Relaxed crystal structures

CuCoF6 (P21/c), relaxed in r2SCAN+U:
{"group": "P2_1/c", "cell": {"a": 7.195, "b": 4.892, "c": 5.246, "beta": 94.79}, "sites": [["Co", "2a", 0, 0, 0], ["Cu", "2b", 0.5, 0, 0], ["F", "4e", 0.0615, 0.1914, 0.3211], ["F", "4e", 0.2526, 0.8769, -0.0057], ["F", "4e", 0.4369, 0.3063, 0.1936]]}

CsCuCoF7 (Pc), relaxed in r2SCAN+U:
{"group": "Pc", "cell": {"a": 10.154, "b": 5.335, "c": 5.353, "beta": 90.88}, "sites": [["Cs", "2a", 0.5, 0.7333, 0.25], ["Co", "2a", 0.1808, 0.2487, 0.2497], ["Cu", "2a", 0.8177, 0.2498, 0.2571], ["F", "2a", -0.0004, 0.3082, 0.2582], ["F", "2a", 0.3601, 0.2109, 0.2437], ["F", "2a", 0.638, 0.2124, 0.2554], ["F", "2a", 0.2057, 0.4491, 0.551], ["F", "2a", 0.1607, 0.051, 0.9482], ["F", "2a", 0.794, 0.4747, 0.9816], ["F", "2a", 0.8352, 0.0263, 0.5338]]}

AgNiCoF6 (Cccm), relaxed in r2SCAN+U:
{"group": "Cccm", "cell": {"a": 7.709, "b": 7.82, "c": 7.815}, "sites": [["Co", "4a", 0, 0, 0.25], ["Ni", "4b", 0, 0.5, 0.25], ["Ag", "4e", 0.25, 0.25, 0], ["F", "4c", 0, 0, 0], ["F", "4d", 0, 0.5, 0], ["F", "8g", 0.2399, 0, 0.25], ["F", "8h", 0, 0.2461, 0.25]]}
